Relaxed structures: R3c BiAlO3(11-20) on Pm-3m Na3OCl(110)

2 cells of BiAlO3(11-20) on 3 of Na3OCl(110), with [2-201] along [1-11]; the film is strained by +1.5% and +0.4% in the plane and −0.4% along its normal. The learned potential PET-MAD placed the film on the substrate, for up to three pairs of terminations. DFT then relaxed up to 6 Å on each side of the interface, with the rest of the substrate held and the rest of the film rigid, and the same atoms of each slab alone.

The strained slab of R3c BiAlO3(11-20) alone (28 Al, 28 Bi and 84 O atoms), relaxed in r2SCAN+rVV10:
140
Lattice="4.4327 6.2688 0 -8.8654 6.2688 0 0 0 32" pbc="T T F"
O 2.809 5.645 6.642
O -0.705 8.748 6.814
O -3.017 5.327 6.936
O 1.36 3.227 7.025
Bi -5.461 9.985 7.011
O -3.042 10.691 7.222
Bi -1.011 6.695 7.5
Bi -3.278 3.36 7.709
O -2.86 7.724 7.849
Bi -7.162 6.376 7.988
Al -1.997 9.468 8.006
O -0.427 1.322 8.234
Al 2.857 6.289 8.241
Al -3.865 6.221 8.279
Al 0.354 2.913 8.362
O -4.961 4.489 8.409
O -0.672 4.056 9.147
O -5.233 7.065 9.086
O -5.31 11.055 9.063
O -0.72 7.921 9.305
O 1.611 6.604 9.406
O -2.876 5.588 9.631
O 1.499 2.41 9.653
O -2.694 9.715 9.672
O -7.541 6.075 10.149
O -3.035 3.024 10.306
Al -1.645 4.567 10.616
Al 0.57 7.559 10.611
Al -6.05 7.747 10.63
Al -3.911 10.669 10.613
Bi 1.859 4.558 10.708
Bi -2.47 7.73 10.707
Bi -4.724 4.444 10.803
Bi -0.335 1.375 10.898
O -5.147 9.29 11.003
O -0.599 6.057 11.078
O 3.704 5.513 11.806
O -0.744 3.472 11.931
O -5.223 6.671 11.921
O -0.728 8.629 11.876
O -7.416 8.146 12.12
O -2.935 5.031 12.158
O 1.543 7.072 12.155
O -2.978 10.226 12.222
O 1.468 4.586 13.167
O -2.964 7.721 13.167
Bi -2.485 2.957 13.365
Al 0.52 2.971 13.372
Bi -6.918 6.092 13.365
Al -3.913 6.105 13.372
Bi -0.269 6.09 13.378
Al 2.736 6.105 13.373
Bi -4.702 9.224 13.378
Al -1.697 9.24 13.373
O -0.746 1.451 13.577
O -5.179 4.585 13.577
O -0.749 3.906 14.553
O -5.182 7.04 14.553
O -0.735 8.237 14.636
O -5.168 11.371 14.636
O 1.481 6.671 14.773
O -2.952 9.806 14.773
O 1.468 2.341 14.857
O -2.965 5.475 14.857
O -2.964 3.019 15.831
O -7.397 6.154 15.831
Bi -0.269 1.388 16.042
Bi -4.702 4.523 16.042
Al -1.696 4.538 16.038
Bi 1.947 4.524 16.029
Al -6.129 7.672 16.038
Bi -2.485 7.659 16.029
Al 0.52 7.672 16.036
Al -3.913 10.807 16.036
O -0.746 6.153 16.241
O -5.179 9.287 16.241
O 3.684 5.473 17.217
O -0.749 8.608 17.217
O -0.736 3.535 17.3
O -5.168 6.67 17.3
O -2.952 5.104 17.437
O -7.385 8.239 17.437
O 1.468 7.042 17.521
O -2.965 10.177 17.521
O 1.468 4.586 18.495
O -2.964 7.721 18.495
Bi -2.485 2.957 18.693
Al 0.52 2.971 18.7
Bi -6.918 6.092 18.693
Al -3.913 6.105 18.7
Bi -0.269 6.09 18.706
Al 2.736 6.105 18.701
Bi -4.702 9.224 18.706
Al -1.697 9.24 18.701
O -0.746 1.451 18.905
O -5.179 4.585 18.905
O -0.749 3.906 19.881
O -5.182 7.04 19.881
O -0.753 8.323 20.015
O -5.186 11.458 20.015
O 1.44 6.669 20.11
O -2.993 9.804 20.11
O 1.477 2.346 20.172
O -2.955 5.481 20.172
O -2.931 2.946 21.038
O -7.364 6.081 21.038
Bi -0.315 1.166 21.198
Bi -4.747 4.3 21.198
Bi 1.914 4.434 21.338
Bi -2.518 7.569 21.338
Al -1.684 4.505 21.39
Al -6.117 7.639 21.39
Al 0.565 7.594 21.485
Al -3.868 10.728 21.485
O -0.796 6.179 21.622
O -5.229 9.313 21.622
O -3.099 4.823 22.636
O 3.84 5.56 22.617
O -7.532 7.957 22.636
O -0.593 8.694 22.617
O -0.823 3.597 22.832
O -5.256 6.731 22.832
O 1.612 7.147 22.966
O -2.821 10.282 22.966
O 1.659 4.18 23.599
O -2.774 7.314 23.599
Al 0.589 2.74 23.886
Al -3.844 5.874 23.886
Al 2.913 6.381 23.953
Al -1.52 9.516 23.953
Bi -2.534 3.091 24.098
Bi -6.967 6.226 24.098
O -0.764 1.68 24.475
O -5.197 4.815 24.475
Bi -0.997 6.593 24.575
Bi -5.43 9.727 24.575
O -2.588 5.262 25.139
O -7.021 8.396 25.139
O 3.202 5.37 25.354
O -1.23 8.504 25.354
